Relaxed crystal structures

MnPd2As (Fm-3m), relaxed in r2SCAN:
{"group": "Fm-3m", "cell": {"a": 6.254}, "sites": [["Mn", "4a", 0, 0, 0], ["Pd", "8c", 0.25, 0.25, 0.25], ["As", "4b", 0.5, 0.5, 0.5]]}
